Relaxed structures from a DFT study of the fcc Al(111) / CsCl-type RhAl(110) junction

They can include metastable forms and reference structures, such as a clean host or a free molecule. Learned potentials proposed many of the starting structures, and made any amorphous part.

The stack (Al100Rh35), relaxed in r2SCAN under constraints:
135
Lattice="7.3846 0 0 2.5505 12.0286 0 0 0 33" pbc="T T F"
Al 3.185 0.617 6.5
Al 0.541 1.542 6.5
Al 5.281 2.468 6.5
Al 2.637 3.393 6.5
Al 7.378 4.318 6.5
Al 4.734 5.244 6.5
Al 2.09 6.169 6.5
Al 6.83 7.094 6.5
Al 4.186 8.019 6.5
Al 8.927 8.945 6.5
Al 6.283 9.87 6.5
Al 3.639 10.795 6.5
Al 8.379 11.721 6.5
Al 1.6 0.309 8.816
Al 6.34 1.234 8.816
Al 3.696 2.159 8.816
Al 1.052 3.085 8.816
Al 5.793 4.01 8.816
Al 3.149 4.935 8.816
Al 7.889 5.86 8.816
Al 5.245 6.786 8.816
Al 2.601 7.711 8.816
Al 7.342 8.636 8.816
Al 4.698 9.562 8.816
Al 9.438 10.487 8.816
Al 6.794 11.412 8.816
Al 0.017 0.017 11.135
Al 4.756 0.944 11.147
Al 1.578 4.619 11.141
Al 6.318 5.546 11.146
Al 3.679 6.464 11.113
Al 8.413 7.4 11.122
Al 5.772 8.323 11.099
Al 3.118 9.262 11.114
Al 7.861 10.188 11.108
Al 5.208 11.123 11.125
Al 2.115 1.863 11.16
Al 6.858 2.783 11.158
Al 4.218 3.702 11.166
Al 2.115 6.167 13.438
Al 6.831 7.084 13.424
Al 4.19 8.014 13.395
Al 8.912 8.931 13.403
Al 6.261 9.875 13.395
Al 3.618 10.783 13.428
Al 8.351 11.742 13.439
Al 3.18 0.611 13.479
Al 0.528 1.572 13.49
Al 5.296 2.476 13.523
Al 2.644 3.417 13.513
Al 7.407 4.326 13.509
Al 4.746 5.251 13.481
Al 1.524 0.269 15.717
Al 8.011 5.977 15.72
Al 5.352 6.861 15.741
Al 2.658 7.812 15.656
Al 7.349 8.683 15.652
Al 4.656 9.609 15.68
Al 9.365 10.482 15.669
Al 6.305 1.222 15.846
Al 3.69 2.139 15.777
Al 5.883 4.069 15.795
Al 3.27 4.999 15.84
Al 6.707 11.411 15.773
Al 1.109 3.102 15.876
Rh 4.766 0.652 17.898
Rh 4.836 5.658 17.899
Rh 7.317 7.396 17.855
Rh 2.436 9.167 17.854
Rh 4.9 10.939 17.851
Rh 7.215 2.346 17.959
Rh 2.338 3.991 17.972
Al 4.864 8.293 18.04
Al 7.361 10.034 18.027
Al 9.808 11.773 18.032
Al 2.299 1.456 18.074
Al 4.777 3.152 18.12
Al 7.288 4.856 18.101
Al 2.378 6.563 18.053
Al 6.065 6.596 20.048
Al 8.547 8.313 20.016
Al 3.64 10.031 20.018
Al 6.106 11.746 20.045
Rh 1.09 0.574 20.104
Al 6.017 1.433 20.082
Rh 3.555 2.291 20.137
Al 1.104 3.155 20.102
Rh 6.035 4.021 20.141
Al 3.586 4.88 20.088
Rh 8.519 5.742 20.117
Rh 3.617 7.452 20.082
Rh 6.096 9.172 20.064
Rh 8.566 10.89 20.074
Rh 4.788 0.57 22.176
Al 2.328 1.43 22.212
Rh 7.259 2.293 22.187
Al 4.802 3.156 22.216
Rh 2.349 4.019 22.189
Al 7.28 4.883 22.213
Rh 4.825 5.744 22.18
Al 2.373 6.603 22.202
Rh 7.302 7.461 22.167
Al 4.849 8.316 22.189
Rh 2.393 9.172 22.159
Al 7.323 10.028 22.189
Rh 4.866 10.883 22.164
Al 9.793 11.741 22.2
Rh 1.095 0.58 24.273
Al 6.025 1.439 24.273
Rh 3.57 2.298 24.273
Al 1.114 3.157 24.273
Rh 6.044 4.016 24.273
Al 3.589 4.875 24.273
Rh 8.518 5.735 24.273
Al 6.063 6.594 24.273
Rh 3.608 7.453 24.273
Al 8.537 8.312 24.273
Rh 6.082 9.171 24.273
Al 3.627 10.031 24.273
Rh 8.556 10.89 24.273
Al 6.101 11.749 24.273
Rh 4.788 0.58 26.37
Al 2.333 1.439 26.37
Rh 7.262 2.298 26.37
Al 4.807 3.157 26.37
Rh 2.352 4.016 26.37
Al 7.281 4.875 26.37
Rh 4.826 5.735 26.37
Al 2.371 6.594 26.37
Rh 7.3 7.453 26.37
Al 4.845 8.312 26.37
Rh 2.39 9.171 26.37
Al 7.319 10.031 26.37
Rh 4.864 10.89 26.37
Al 9.793 11.749 26.37

The stack (Al99Rh35), relaxed in r2SCAN under constraints:
134
Lattice="7.3846 0 0 2.5505 12.0286 0 0 0 33" pbc="T T F"
Al 3.185 0.617 6.5
Al 0.541 1.542 6.5
Al 5.281 2.468 6.5
Al 2.637 3.393 6.5
Al 7.378 4.318 6.5
Al 4.734 5.244 6.5
Al 2.09 6.169 6.5
Al 6.83 7.094 6.5
Al 4.186 8.019 6.5
Al 8.927 8.945 6.5
Al 6.283 9.87 6.5
Al 3.639 10.795 6.5
Al 8.379 11.721 6.5
Al 1.6 0.309 8.816
Al 6.34 1.234 8.816
Al 3.696 2.159 8.816
Al 1.052 3.085 8.816
Al 5.793 4.01 8.816
Al 3.149 4.935 8.816
Al 7.889 5.86 8.816
Al 5.245 6.786 8.816
Al 2.601 7.711 8.816
Al 7.342 8.636 8.816
Al 4.698 9.562 8.816
Al 9.438 10.487 8.816
Al 6.794 11.412 8.816
Al 4.77 0.929 11.119
Al 2.122 1.858 11.1
Al 6.855 2.796 11.123
Al 4.205 3.721 11.131
Al 1.564 4.654 11.15
Al 3.135 9.246 11.145
Al 7.881 10.159 11.123
Al 5.23 11.098 11.12
Al 2.589 12.019 11.1
Al 6.297 5.57 11.154
Al 3.662 6.492 11.173
Al 8.402 7.404 11.172
Al 5.761 8.321 11.163
Al 3.184 0.601 13.399
Al 0.535 1.542 13.382
Al 5.255 2.455 13.419
Al 2.603 3.427 13.441
Al 6.341 9.868 13.442
Al 3.66 10.779 13.443
Al 8.414 11.71 13.404
Al 7.35 4.307 13.458
Al 4.695 5.286 13.5
Al 6.826 7.126 13.522
Al 8.967 8.947 13.5
Al 2.07 6.207 13.566
Al 4.186 8.038 13.581
Al 6.342 1.274 15.648
Al 1.653 0.338 15.656
Al 3.627 2.16 15.654
Al 5.677 3.962 15.71
Al 4.928 9.627 15.738
Al 6.912 11.505 15.663
Al 0.956 3.077 15.751
Al 7.773 5.806 15.76
Al 2.251 10.468 15.801
Al 3.051 4.979 15.861
Al 5.157 6.818 15.881
Al 7.603 8.647 15.86
Rh 3.971 0.833 17.846
Rh 6.473 2.597 17.836
Rh 4.037 11.054 17.818
Rh 1.49 4.387 17.866
Rh 6.463 7.701 17.917
Al 1.528 1.705 18.017
Al 3.986 3.439 18.022
Rh 3.994 6.009 17.995
Al 1.586 6.914 18.002
Al 3.941 8.515 18.015
Rh 8.901 9.424 17.969
Al 8.959 12 18.027
Al 6.421 5.157 18.07
Al 6.481 10.266 18.055
Rh 0.268 0.846 20.049
Al 5.197 1.705 20.005
Al 7.671 3.426 20.026
Al 2.792 10.3 20.046
Al 5.262 12.009 20.005
Rh 2.739 2.564 20.057
Rh 5.211 4.269 20.096
Al 2.743 5.139 20.065
Rh 7.687 6.007 20.094
Al 5.229 6.863 20.083
Rh 2.762 7.723 20.12
Al 7.688 8.576 20.076
Rh 5.229 9.432 20.084
Rh 7.713 11.166 20.086
Rh 3.95 0.848 22.147
Rh 6.429 2.558 22.149
Al 1.498 1.703 22.173
Al 3.971 3.415 22.184
Rh 1.516 4.274 22.157
Al 6.449 5.138 22.185
Rh 3.989 5.996 22.17
Al 1.531 6.859 22.194
Rh 6.46 7.721 22.169
Al 4.004 8.583 22.192
Rh 8.933 9.445 22.167
Al 6.475 10.302 22.181
Rh 4.026 11.164 22.151
Al 8.957 12.021 22.178
Rh 0.258 0.845 24.258
Al 5.187 1.705 24.258
Rh 2.732 2.564 24.258
Al 7.662 3.423 24.258
Rh 5.206 4.282 24.258
Al 2.751 5.141 24.258
Rh 7.681 6 24.258
Al 5.225 6.86 24.258
Rh 2.77 7.719 24.258
Al 7.7 8.578 24.258
Rh 5.245 9.437 24.258
Al 2.789 10.296 24.258
Rh 7.719 11.156 24.258
Al 5.264 12.015 24.258
Rh 3.95 0.845 26.354
Al 1.495 1.705 26.354
Rh 6.424 2.564 26.354
Al 3.969 3.423 26.354
Rh 1.514 4.282 26.354
Al 6.444 5.141 26.354
Rh 3.988 6 26.354
Al 1.533 6.86 26.354
Rh 6.463 7.719 26.354
Al 4.007 8.578 26.354
Rh 8.937 9.437 26.354
Al 6.482 10.296 26.354
Rh 4.026 11.156 26.354
Al 8.956 12.015 26.354

The stack (Al99Rh35), relaxed in r2SCAN under constraints:
134
Lattice="7.3846 0 0 2.5505 12.0286 0 0 0 33" pbc="T T F"
Al 3.185 0.617 6.5
Al 0.541 1.542 6.5
Al 5.281 2.468 6.5
Al 2.637 3.393 6.5
Al 7.378 4.318 6.5
Al 4.734 5.244 6.5
Al 2.09 6.169 6.5
Al 6.83 7.094 6.5
Al 4.186 8.019 6.5
Al 8.927 8.945 6.5
Al 6.283 9.87 6.5
Al 3.639 10.795 6.5
Al 8.379 11.721 6.5
Al 1.6 0.309 8.816
Al 6.34 1.234 8.816
Al 3.696 2.159 8.816
Al 1.052 3.085 8.816
Al 5.793 4.01 8.816
Al 3.149 4.935 8.816
Al 7.889 5.86 8.816
Al 5.245 6.786 8.816
Al 2.601 7.711 8.816
Al 7.342 8.636 8.816
Al 4.698 9.562 8.816
Al 9.438 10.487 8.816
Al 6.794 11.412 8.816
Al 0.018 0.007 11.117
Al 4.755 0.945 11.137
Al 2.112 1.863 11.138
Al 6.324 5.554 11.148
Al 3.682 6.469 11.131
Al 8.417 7.396 11.137
Al 5.768 8.319 11.127
Al 3.126 9.255 11.114
Al 7.857 10.169 11.127
Al 5.21 11.115 11.125
Al 6.866 2.793 11.151
Al 4.221 3.708 11.157
Al 1.587 4.638 11.156
Al 3.168 0.61 13.447
Al 6.855 7.095 13.449
Al 4.187 8.005 13.444
Al 8.953 8.92 13.429
Al 6.246 9.866 13.418
Al 3.609 10.782 13.421
Al 8.338 11.736 13.409
Al 0.521 1.567 13.45
Al 5.298 2.471 13.49
Al 2.651 3.417 13.488
Al 7.416 4.336 13.509
Al 4.759 5.262 13.489
Al 2.141 6.195 13.526
Al 1.49 0.285 15.687
Al 3.667 2.125 15.724
Al 7.436 8.695 15.67
Al 4.465 9.552 15.702
Al 9.324 10.515 15.657
Al 6.612 11.394 15.744
Al 6.259 1.227 15.798
Al 1.09 3.085 15.846
Al 5.881 4.057 15.783
Al 3.281 4.971 15.826
Al 8.056 5.978 15.756
Al 5.358 6.909 15.769
Rh 4.652 0.741 17.847
Rh 7.239 7.465 17.824
Rh 4.81 11.015 17.824
Rh 7.075 2.458 17.904
Rh 2.171 4.143 17.943
Rh 4.694 5.772 17.89
Rh 2.352 9.319 17.872
Al 2.182 1.567 18.025
Al 2.303 6.743 17.962
Al 4.756 8.372 18.036
Al 7.262 10.107 18.016
Al 9.703 11.875 18.009
Al 4.621 3.257 18.071
Al 7.139 4.96 18.101
Al 5.891 1.541 20.041
Al 5.95 6.698 20.037
Al 8.438 8.419 19.992
Rh 5.985 9.271 20.045
Al 3.526 10.14 19.997
Al 5.986 11.851 20.009
Rh 0.971 0.687 20.067
Rh 3.426 2.396 20.096
Al 0.973 3.263 20.067
Rh 5.898 4.121 20.112
Al 3.453 4.987 20.06
Rh 8.404 5.856 20.089
Rh 3.499 7.558 20.067
Rh 8.441 11.007 20.055
Rh 4.665 0.68 22.147
Rh 7.182 7.569 22.144
Rh 2.273 9.281 22.135
Rh 4.746 10.992 22.135
Al 2.205 1.538 22.182
Rh 7.135 2.401 22.156
Al 4.676 3.261 22.189
Rh 2.225 4.124 22.16
Al 7.16 4.99 22.18
Rh 4.703 5.848 22.157
Al 2.251 6.709 22.177
Al 4.729 8.423 22.166
Al 7.204 10.137 22.164
Al 9.674 11.852 22.17
Rh 0.974 0.687 24.248
Al 5.903 1.546 24.248
Rh 3.448 2.405 24.248
Al 0.993 3.264 24.248
Rh 5.922 4.124 24.248
Al 3.467 4.983 24.248
Rh 8.396 5.842 24.248
Al 5.941 6.701 24.248
Rh 3.486 7.56 24.248
Al 8.416 8.42 24.248
Rh 5.96 9.279 24.248
Al 3.505 10.138 24.248
Rh 8.435 10.997 24.248
Al 5.979 11.856 24.248
Rh 4.666 0.687 26.344
Al 2.211 1.546 26.344
Rh 7.14 2.405 26.344
Al 4.685 3.264 26.344
Rh 2.23 4.124 26.344
Al 7.159 4.983 26.344
Rh 4.704 5.842 26.344
Al 2.249 6.701 26.344
Rh 7.178 7.56 26.344
Al 4.723 8.42 26.344
Rh 2.268 9.279 26.344
Al 7.197 10.138 26.344
Rh 4.742 10.997 26.344
Al 9.672 11.856 26.344

The stack (Al98Rh35), relaxed in r2SCAN under constraints:
133
Lattice="7.3846 0 0 2.5505 12.0286 0 0 0 33" pbc="T T F"
Al 3.185 0.617 6.5
Al 0.541 1.542 6.5
Al 5.281 2.468 6.5
Al 2.637 3.393 6.5
Al 7.378 4.318 6.5
Al 4.734 5.244 6.5
Al 2.09 6.169 6.5
Al 6.83 7.094 6.5
Al 4.186 8.019 6.5
Al 8.927 8.945 6.5
Al 6.283 9.87 6.5
Al 3.639 10.795 6.5
Al 8.379 11.721 6.5
Al 1.6 0.309 8.816
Al 6.34 1.234 8.816
Al 3.696 2.159 8.816
Al 1.052 3.085 8.816
Al 5.793 4.01 8.816
Al 3.149 4.935 8.816
Al 7.889 5.86 8.816
Al 5.245 6.786 8.816
Al 2.601 7.711 8.816
Al 7.342 8.636 8.816
Al 4.698 9.562 8.816
Al 9.438 10.487 8.816
Al 6.794 11.412 8.816
Al 6.876 2.772 11.139
Al 4.227 3.694 11.143
Al 1.595 4.61 11.112
Al 6.313 5.54 11.135
Al 3.685 6.467 11.121
Al 8.396 7.399 11.116
Al 3.11 9.256 11.123
Al 7.854 10.197 11.137
Al 5.207 11.108 11.143
Al 0.028 0.017 11.158
Al 4.771 0.936 11.156
Al 2.138 1.853 11.151
Al 5.766 8.317 11.154
Al 7.468 4.313 13.427
Al 2.115 6.145 13.374
Al 4.154 7.977 13.432
Al 8.881 8.958 13.416
Al 3.193 0.651 13.492
Al 0.579 1.573 13.536
Al 5.33 2.496 13.48
Al 2.677 3.421 13.539
Al 4.804 5.2 13.492
Al 6.847 7.067 13.489
Al 6.249 9.867 13.458
Al 3.618 10.817 13.462
Al 8.375 11.728 13.487
Al 2.293 7.614 15.624
Al 6.392 1.288 15.743
Al 4.879 6.688 15.736
Al 7.077 8.621 15.748
Al 4.502 9.478 15.684
Al 6.749 11.412 15.748
Al 1.628 0.325 15.806
Al 3.781 2.345 15.779
Al 6.332 4.196 15.805
Al 1.769 4.873 15.758
Al 9.334 10.44 15.8
Rh 2.962 6.36 17.746
Rh 5.446 2.824 17.771
Rh 5.442 8.101 17.795
Rh 2.939 1.153 17.865
Al 0.54 2.09 17.948
Rh 7.87 4.607 17.898
Al 7.889 7.163 17.918
Rh 7.868 9.847 17.854
Rh 2.949 11.554 17.888
Al 2.96 3.763 17.96
Al 5.417 5.455 18
Al 2.958 8.943 17.97
Al 5.406 10.647 18.017
Al 5.363 0.319 18.068
Al 1.678 0.34 20.019
Al 4.165 2.055 20.001
Rh 1.72 2.913 20.039
Al 6.629 3.759 19.995
Rh 4.177 4.623 20.011
Al 1.731 5.496 19.973
Rh 6.644 6.353 20.015
Al 4.185 7.203 19.956
Rh 1.727 8.062 20.004
Al 6.662 8.916 19.987
Rh 4.197 9.774 20.037
Al 9.134 10.64 20.018
Rh 6.623 1.207 20.054
Rh 6.67 11.498 20.068
Al 5.375 0.337 22.141
Rh 2.918 1.195 22.118
Al 0.468 2.058 22.139
Rh 5.392 2.918 22.11
Al 2.939 3.774 22.134
Rh 7.868 4.635 22.103
Al 5.411 5.491 22.125
Rh 2.956 6.348 22.095
Al 7.884 7.205 22.125
Rh 5.426 8.061 22.101
Al 2.967 8.916 22.131
Rh 7.901 9.778 22.109
Al 5.442 10.637 22.145
Rh 2.992 11.499 22.115
Al 1.68 0.333 24.208
Rh 6.609 1.192 24.208
Al 4.154 2.051 24.208
Rh 1.699 2.911 24.208
Al 6.628 3.77 24.208
Rh 4.173 4.629 24.208
Al 1.718 5.488 24.208
Rh 6.647 6.347 24.208
Al 4.192 7.206 24.208
Rh 1.737 8.066 24.208
Al 6.666 8.925 24.208
Rh 4.211 9.784 24.208
Al 9.141 10.643 24.208
Rh 6.685 11.502 24.208
Al 5.372 0.333 26.304
Rh 2.917 1.192 26.304
Al 0.462 2.051 26.304
Rh 5.391 2.911 26.304
Al 2.936 3.77 26.304
Rh 7.865 4.629 26.304
Al 5.41 5.488 26.304
Rh 2.955 6.347 26.304
Al 7.884 7.206 26.304
Rh 5.429 8.066 26.304
Al 2.974 8.925 26.304
Rh 7.904 9.784 26.304
Al 5.448 10.643 26.304
Rh 2.993 11.502 26.304

The stack (Al98Rh35), relaxed in r2SCAN under constraints:
133
Lattice="7.3846 0 0 2.5505 12.0286 0 0 0 33" pbc="T T F"
Al 3.185 0.617 6.5
Al 0.541 1.542 6.5
Al 5.281 2.468 6.5
Al 2.637 3.393 6.5
Al 7.378 4.318 6.5
Al 4.734 5.244 6.5
Al 2.09 6.169 6.5
Al 6.83 7.094 6.5
Al 4.186 8.019 6.5
Al 8.927 8.945 6.5
Al 6.283 9.87 6.5
Al 3.639 10.795 6.5
Al 8.379 11.721 6.5
Al 1.6 0.309 8.816
Al 6.34 1.234 8.816
Al 3.696 2.159 8.816
Al 1.052 3.085 8.816
Al 5.793 4.01 8.816
Al 3.149 4.935 8.816
Al 7.889 5.86 8.816
Al 5.245 6.786 8.816
Al 2.601 7.711 8.816
Al 7.342 8.636 8.816
Al 4.698 9.562 8.816
Al 9.438 10.487 8.816
Al 6.794 11.412 8.816
Al 0.03 0.005 11.109
Al 4.755 0.935 11.122
Al 2.106 1.856 11.149
Al 8.423 7.388 11.13
Al 5.773 8.324 11.124
Al 3.142 9.239 11.116
Al 7.875 10.179 11.088
Al 5.22 11.09 11.128
Al 6.847 2.79 11.156
Al 4.2 3.714 11.153
Al 1.564 4.635 11.17
Al 6.306 5.554 11.166
Al 3.674 6.487 11.167
Al 3.172 0.567 13.432
Al 8.953 8.948 13.396
Al 6.393 9.881 13.423
Al 3.678 10.744 13.439
Al 8.419 11.722 13.394
Al 0.506 1.547 13.455
Al 5.235 2.435 13.47
Al 2.602 3.415 13.493
Al 7.357 4.332 13.521
Al 4.709 5.269 13.51
Al 2.095 6.208 13.546
Al 6.837 7.12 13.47
Al 4.243 8.061 13.521
Al 1.302 0.148 15.695
Al 6.013 1.112 15.748
Al 3.456 1.997 15.707
Al 5.673 3.928 15.747
Al 2.592 8.048 15.719
Al 5.186 9.758 15.749
Al 8.211 10.264 15.691
Al 0.881 3.043 15.813
Al 3.097 4.942 15.845
Al 7.877 5.99 15.778
Al 5.277 6.868 15.818
Rh 4.345 0.74 17.83
Rh 6.747 2.465 17.834
Rh 6.77 7.47 17.838
Rh 9.24 9.246 17.841
Rh 1.808 4.161 17.906
Rh 4.312 5.798 17.917
Rh 4.391 10.985 17.861
Al 9.329 11.81 17.946
Al 1.85 1.545 17.992
Al 4.27 3.261 18.028
Al 1.876 6.701 18.027
Al 4.319 8.397 17.986
Al 6.803 10.124 17.982
Al 6.758 4.976 18.069
Rh 0.587 0.68 20.023
Al 5.518 1.532 19.981
Al 7.982 3.25 20.026
Al 3.075 4.978 20.045
Al 5.566 6.705 20.011
Al 8.023 8.414 19.982
Rh 5.578 9.27 20.034
Al 3.119 10.129 19.977
Rh 8.054 10.99 20.02
Al 5.608 11.853 19.973
Rh 3.049 2.399 20.059
Rh 5.526 4.11 20.08
Rh 8.016 5.841 20.082
Rh 3.103 7.56 20.06
Rh 4.281 0.674 22.111
Al 1.821 1.531 22.145
Rh 6.752 2.389 22.121
Rh 1.841 4.113 22.135
Rh 4.319 5.84 22.131
Rh 6.792 7.562 22.122
Al 4.339 8.42 22.147
Rh 9.266 9.279 22.114
Al 6.814 10.134 22.136
Rh 4.357 10.991 22.109
Al 9.287 11.847 22.135
Al 4.296 3.251 22.157
Al 6.771 4.976 22.158
Al 1.864 6.702 22.157
Rh 0.588 0.68 24.22
Al 5.517 1.539 24.22
Rh 3.062 2.398 24.22
Al 7.991 3.257 24.22
Rh 5.536 4.117 24.22
Al 3.081 4.976 24.22
Rh 8.01 5.835 24.22
Al 5.555 6.694 24.22
Rh 3.1 7.553 24.22
Al 8.029 8.413 24.22
Rh 5.574 9.272 24.22
Al 3.119 10.131 24.22
Rh 8.048 10.99 24.22
Al 5.593 11.849 24.22
Rh 4.28 0.68 26.317
Al 1.825 1.539 26.317
Rh 6.754 2.398 26.317
Al 4.299 3.257 26.317
Rh 1.844 4.117 26.317
Al 6.773 4.976 26.317
Rh 4.318 5.835 26.317
Al 1.863 6.694 26.317
Rh 6.792 7.553 26.317
Al 4.337 8.413 26.317
Rh 9.266 9.272 26.317
Al 6.811 10.131 26.317
Rh 4.356 10.99 26.317
Al 9.286 11.849 26.317

The stack (Al99Rh34), relaxed in r2SCAN under constraints:
133
Lattice="7.3846 0 0 2.5505 12.0286 0 0 0 33" pbc="T T F"
Al 3.185 0.617 6.5
Al 0.541 1.542 6.5
Al 5.281 2.468 6.5
Al 2.637 3.393 6.5
Al 7.378 4.318 6.5
Al 4.734 5.244 6.5
Al 2.09 6.169 6.5
Al 6.83 7.094 6.5
Al 4.186 8.019 6.5
Al 8.927 8.945 6.5
Al 6.283 9.87 6.5
Al 3.639 10.795 6.5
Al 8.379 11.721 6.5
Al 1.6 0.309 8.816
Al 6.34 1.234 8.816
Al 3.696 2.159 8.816
Al 1.052 3.085 8.816
Al 5.793 4.01 8.816
Al 3.149 4.935 8.816
Al 7.889 5.86 8.816
Al 5.245 6.786 8.816
Al 2.601 7.711 8.816
Al 7.342 8.636 8.816
Al 4.698 9.562 8.816
Al 9.438 10.487 8.816
Al 6.794 11.412 8.816
Al 1.598 4.607 11.125
Al 6.335 5.541 11.123
Al 3.69 6.466 11.098
Al 8.421 7.408 11.11
Al 5.77 8.342 11.108
Al 3.125 9.281 11.127
Al 7.867 10.202 11.137
Al 0.031 0.015 11.168
Al 4.774 0.936 11.176
Al 2.136 1.852 11.155
Al 6.867 2.768 11.152
Al 4.242 3.684 11.157
Al 5.224 11.129 11.163
Al 7.44 4.312 13.438
Al 4.766 5.23 13.41
Al 2.118 6.165 13.385
Al 6.837 7.086 13.385
Al 4.181 8.038 13.386
Al 8.935 8.943 13.419
Al 6.282 9.9 13.429
Al 0.568 1.571 13.514
Al 2.666 3.386 13.495
Al 3.659 10.823 13.497
Al 8.403 11.762 13.51
Al 3.225 0.653 13.561
Al 5.289 2.473 13.607
Al 7.947 5.946 15.635
Al 5.26 6.815 15.621
Al 7.293 8.618 15.646
Al 6.005 4.087 15.725
Al 3.306 4.977 15.675
Al 2.556 7.744 15.679
Al 9.416 10.463 15.729
Al 1.714 0.275 15.833
Al 4.641 9.542 15.752
Al 6.834 11.36 15.816
Al 6.526 1.298 15.923
Al 1.279 3.081 15.932
Al 3.806 2.053 16.16
Rh 2.924 3.856 17.833
Rh 5.451 5.554 17.806
Rh 7.894 7.326 17.796
Rh 2.906 9.104 17.802
Rh 5.303 10.831 17.821
Rh 5.229 0.499 17.875
Al 7.857 4.661 18.023
Al 2.955 6.422 17.979
Al 5.414 8.218 17.967
Al 7.822 9.941 17.988
Al 2.878 11.755 18.045
Al 5.406 2.989 18.102
Al 1.643 2.945 19.893
Al 6.566 1.339 19.989
Al 4.14 4.737 19.979
Rh 1.692 5.599 20.016
Al 6.62 6.473 19.953
Rh 4.162 7.329 19.993
Al 9.083 8.187 19.953
Rh 6.615 9.054 20.013
Al 4.146 9.92 19.968
Rh 9.055 10.774 20.027
Al 6.567 11.66 19.966
Rh 1.59 0.438 20.078
Rh 4.081 2.172 20.051
Rh 6.6 3.908 20.064
Rh 5.318 0.448 22.105
Al 2.861 1.314 22.114
Rh 7.792 2.185 22.108
Al 5.321 3.026 22.107
Rh 2.879 3.898 22.098
Al 7.826 4.755 22.124
Rh 5.359 5.625 22.101
Al 2.913 6.47 22.108
Rh 7.841 7.33 22.084
Al 5.381 8.186 22.112
Rh 2.924 9.046 22.083
Al 7.853 9.909 22.116
Rh 5.41 10.745 22.111
Al 2.949 11.631 22.111
Rh 1.633 0.455 24.19
Al 6.562 1.315 24.19
Rh 4.107 2.174 24.19
Al 1.652 3.033 24.19
Rh 6.581 3.892 24.19
Al 4.126 4.751 24.19
Rh 1.671 5.611 24.19
Al 6.6 6.47 24.19
Rh 4.145 7.329 24.19
Al 9.074 8.188 24.19
Rh 6.619 9.047 24.19
Al 4.164 9.906 24.19
Rh 9.093 10.766 24.19
Al 6.638 11.625 24.19
Rh 5.325 0.455 26.286
Al 2.87 1.315 26.286
Rh 7.799 2.174 26.286
Al 5.344 3.033 26.286
Rh 2.889 3.892 26.286
Al 7.818 4.751 26.286
Rh 5.363 5.611 26.286
Al 2.908 6.47 26.286
Rh 7.837 7.329 26.286
Al 5.382 8.188 26.286
Rh 2.927 9.047 26.286
Al 7.856 9.906 26.286
Rh 5.401 10.766 26.286
Al 2.946 11.625 26.286

One of the parted halves (Al65), relaxed in r2SCAN with the first 26 atoms held:
65
Lattice="7.3846 0 0 2.5505 12.0286 0 0 0 33" pbc="T T F"
Al 3.185 0.617 6.5
Al 0.541 1.542 6.5
Al 5.281 2.468 6.5
Al 2.637 3.393 6.5
Al 7.378 4.318 6.5
Al 4.734 5.244 6.5
Al 2.09 6.169 6.5
Al 6.83 7.094 6.5
Al 4.186 8.019 6.5
Al 8.927 8.945 6.5
Al 6.283 9.87 6.5
Al 3.639 10.795 6.5
Al 8.379 11.721 6.5
Al 1.6 0.309 8.816
Al 6.34 1.234 8.816
Al 3.696 2.159 8.816
Al 1.052 3.085 8.816
Al 5.793 4.01 8.816
Al 3.149 4.935 8.816
Al 7.889 5.86 8.816
Al 5.245 6.786 8.816
Al 2.601 7.711 8.816
Al 7.342 8.636 8.816
Al 4.698 9.562 8.816
Al 9.438 10.487 8.816
Al 6.794 11.412 8.816
Al 0.025 0 11.14
Al 4.765 0.926 11.14
Al 2.121 1.851 11.14
Al 6.862 2.777 11.14
Al 4.218 3.702 11.14
Al 1.574 4.627 11.14
Al 6.315 5.552 11.141
Al 3.671 6.477 11.14
Al 8.411 7.403 11.14
Al 5.767 8.328 11.14
Al 3.123 9.254 11.14
Al 7.863 10.179 11.14
Al 5.219 11.104 11.14
Al 3.19 0.618 13.465
Al 0.546 1.544 13.465
Al 5.286 2.468 13.465
Al 2.642 3.394 13.466
Al 7.383 4.319 13.465
Al 4.739 5.244 13.466
Al 2.095 6.17 13.465
Al 6.836 7.095 13.465
Al 4.191 8.02 13.465
Al 8.932 8.946 13.466
Al 6.288 9.871 13.465
Al 3.644 10.796 13.466
Al 8.384 11.721 13.465
Al 1.6 0.307 15.805
Al 6.34 1.233 15.805
Al 3.697 2.158 15.805
Al 1.052 3.083 15.805
Al 5.793 4.009 15.805
Al 3.149 4.933 15.805
Al 7.89 5.859 15.804
Al 5.246 6.784 15.805
Al 2.601 7.71 15.805
Al 7.342 8.635 15.805
Al 4.698 9.56 15.805
Al 9.439 10.485 15.805
Al 6.794 11.41 15.804
